Relaxed structures from a DFT study of the surface groups on InP(100)-(2×2), ending in P dimers with one H each

They can include metastable forms, forms that only their symmetry keeps from distorting, and reference structures, such as a clean host or a free molecule. Many lattices were held, and may come from another functional. Learned potentials proposed many of the starting structures, and made any amorphous part.

A slab (8 H, 32 In and 40 P atoms), relaxed in r2SCAN+rVV10 with the first 36 atoms held:
80
Lattice="11.7716 0 0 0 11.7716 0 0 0 24" pbc="T T F"
H 9.888 3.954 4.75
H 4.827 4.875 4.75
H 4.002 9.84 4.75
H 10.713 10.761 4.75
P 0.841 0.858 5.742
P 7.988 2.084 5.742
P 6.727 6.744 5.742
P 2.102 7.97 5.742
P 9.548 3.659 6.092
P 5.167 5.169 6.092
P 3.662 9.545 6.092
P 11.052 11.055 6.092
In 8.865 0.208 7.266
In 11.735 2.735 7.266
In 6.096 2.969 7.252
In 8.619 5.86 7.252
In 2.979 6.093 7.266
In 5.849 8.621 7.266
In 0.21 8.854 7.252
In 2.733 11.746 7.252
P 4.414 1.472 8.56
P 1.472 4.414 8.601
P 10.3 7.357 8.56
P 7.357 10.3 8.601
P 10.3 1.472 8.927
P 7.357 4.414 8.889
P 4.414 7.357 8.927
P 1.472 10.3 8.889
In 0 0 10.23
In 5.886 0 10.23
In 2.943 2.943 10.23
In 8.829 2.943 10.23
In 0 5.886 10.23
In 5.886 5.886 10.23
In 2.943 8.829 10.23
In 8.829 8.829 10.23
P 1.543 1.417 11.708
P 7.286 1.526 11.708
P 4.471 4.341 11.696
P 10.244 4.487 11.696
P 7.429 7.302 11.707
P 1.4 7.412 11.708
P 10.357 10.227 11.697
P 4.358 10.373 11.696
In 0.007 2.965 12.993
In 2.935 5.863 12.992
In 5.893 8.849 12.992
In 8.821 11.75 12.992
In 2.97 0.007 13.346
In 5.858 2.935 13.347
In 8.856 5.893 13.347
In 11.744 8.821 13.347
P 10.299 1.472 14.359
P 1.471 4.415 14.406
P 4.413 7.357 14.36
P 7.357 10.299 14.405
P 4.414 1.471 14.937
P 7.357 4.414 14.888
P 10.3 7.357 14.938
P 1.471 10.3 14.889
In 11.702 0.255 16.086
In 8.897 2.689 16.087
In 2.688 3.012 16.126
In 0.254 5.817 16.126
In 5.816 6.14 16.086
In 3.012 8.574 16.087
In 8.574 8.898 16.126
In 6.14 11.702 16.125
P 11.048 3.653 17.276
P 3.666 5.175 17.275
P 5.163 9.539 17.276
P 9.552 11.062 17.276
P 7.994 0.854 17.637
P 0.833 2.089 17.637
P 2.11 6.739 17.638
P 6.72 7.974 17.637
H 10.702 3.966 18.612
H 4.013 4.861 18.611
H 4.817 9.852 18.612
H 9.897 10.748 18.612

A slab (8 H, 32 In and 40 P atoms), relaxed in rev-vdW-DF2 with the first 36 atoms held:
80
Lattice="11.7716 0 0 0 11.7716 0 0 0 24" pbc="T T F"
H 9.888 3.954 4.75
H 4.827 4.875 4.75
H 4.002 9.84 4.75
H 10.713 10.761 4.75
P 0.841 0.858 5.742
P 7.988 2.084 5.742
P 6.727 6.744 5.742
P 2.102 7.97 5.742
P 9.548 3.659 6.092
P 5.167 5.169 6.092
P 3.662 9.545 6.092
P 11.052 11.055 6.092
In 8.865 0.208 7.266
In 11.735 2.735 7.266
In 6.096 2.969 7.252
In 8.619 5.86 7.252
In 2.979 6.093 7.266
In 5.849 8.621 7.266
In 0.21 8.854 7.252
In 2.733 11.746 7.252
P 4.414 1.472 8.56
P 1.472 4.414 8.601
P 10.3 7.357 8.56
P 7.357 10.3 8.601
P 10.3 1.472 8.927
P 7.357 4.414 8.889
P 4.414 7.357 8.927
P 1.472 10.3 8.889
In 0 0 10.23
In 5.886 0 10.23
In 2.943 2.943 10.23
In 8.829 2.943 10.23
In 0 5.886 10.23
In 5.886 5.886 10.23
In 2.943 8.829 10.23
In 8.829 8.829 10.23
P 1.538 1.419 11.732
P 7.291 1.524 11.733
P 4.469 4.346 11.718
P 10.245 4.483 11.717
P 7.423 7.305 11.732
P 1.406 7.409 11.732
P 10.355 10.231 11.717
P 4.359 10.368 11.717
In 0.007 2.969 13.048
In 2.938 5.862 13.05
In 5.891 8.853 13.049
In 8.823 11.746 13.048
In 2.971 0.006 13.384
In 5.858 2.937 13.384
In 8.856 5.892 13.383
In 11.743 8.821 13.383
P 10.302 1.471 14.434
P 4.415 7.357 14.437
P 1.471 4.415 14.489
P 7.356 10.301 14.488
P 7.357 4.415 14.941
P 1.471 10.3 14.94
P 4.413 1.471 14.994
P 10.299 7.357 14.993
In 11.717 0.259 16.177
In 8.885 2.684 16.174
In 2.686 2.998 16.223
In 0.254 5.831 16.224
In 5.831 6.144 16.179
In 2.997 8.57 16.177
In 8.572 8.883 16.222
In 6.141 11.718 16.223
P 11.042 3.656 17.373
P 3.671 5.172 17.374
P 5.156 9.543 17.374
P 9.558 11.057 17.372
P 7.991 0.861 17.769
P 0.838 2.083 17.77
P 2.104 6.746 17.77
P 6.724 7.97 17.771
H 10.689 3.973 18.721
H 4.023 4.855 18.722
H 4.804 9.86 18.721
H 9.91 10.741 18.72

A slab (8 H, 32 In and 40 P atoms), relaxed in PBEsol with the first 36 atoms held:
80
Lattice="11.7716 0 0 0 11.7716 0 0 0 24" pbc="T T F"
H 9.888 3.954 4.75
H 4.827 4.875 4.75
H 4.002 9.84 4.75
H 10.713 10.761 4.75
P 0.841 0.858 5.742
P 7.988 2.084 5.742
P 6.727 6.744 5.742
P 2.102 7.97 5.742
P 9.548 3.659 6.092
P 5.167 5.169 6.092
P 3.662 9.545 6.092
P 11.052 11.055 6.092
In 8.865 0.208 7.266
In 11.735 2.735 7.266
In 6.096 2.969 7.252
In 8.619 5.86 7.252
In 2.979 6.093 7.266
In 5.849 8.621 7.266
In 0.21 8.854 7.252
In 2.733 11.746 7.252
P 4.414 1.472 8.56
P 1.472 4.414 8.601
P 10.3 7.357 8.56
P 7.357 10.3 8.601
P 10.3 1.472 8.927
P 7.357 4.414 8.889
P 4.414 7.357 8.927
P 1.472 10.3 8.889
In 0 0 10.23
In 5.886 0 10.23
In 2.943 2.943 10.23
In 8.829 2.943 10.23
In 0 5.886 10.23
In 5.886 5.886 10.23
In 2.943 8.829 10.23
In 8.829 8.829 10.23
P 1.542 1.415 11.703
P 7.287 1.528 11.704
P 4.475 4.339 11.691
P 10.239 4.49 11.691
P 7.427 7.301 11.704
P 1.401 7.414 11.704
P 10.361 10.225 11.691
P 4.353 10.375 11.691
In 0.005 2.966 12.977
In 2.937 5.861 12.977
In 5.89 8.851 12.978
In 8.823 11.747 12.978
In 2.969 0.009 13.342
In 5.86 2.934 13.342
In 8.855 5.895 13.343
In 11.746 8.82 13.343
P 10.3 1.471 14.342
P 4.413 7.356 14.343
P 1.471 4.414 14.387
P 7.356 10.3 14.387
P 4.414 1.472 14.92
P 7.357 4.415 14.875
P 10.3 7.357 14.92
P 1.472 10.3 14.876
In 11.705 0.259 16.066
In 8.896 2.685 16.065
In 2.685 3.007 16.097
In 0.258 5.821 16.096
In 5.819 6.144 16.067
In 3.009 8.57 16.067
In 8.571 8.893 16.096
In 6.143 11.707 16.097
P 11.053 3.653 17.225
P 3.661 5.176 17.226
P 5.167 9.538 17.225
P 9.547 11.062 17.224
P 7.995 0.85 17.61
P 0.834 2.093 17.611
P 2.108 6.736 17.611
P 6.72 7.979 17.611
H 10.709 3.969 18.576
H 4.004 4.86 18.577
H 4.824 9.854 18.576
H 9.89 10.746 18.575
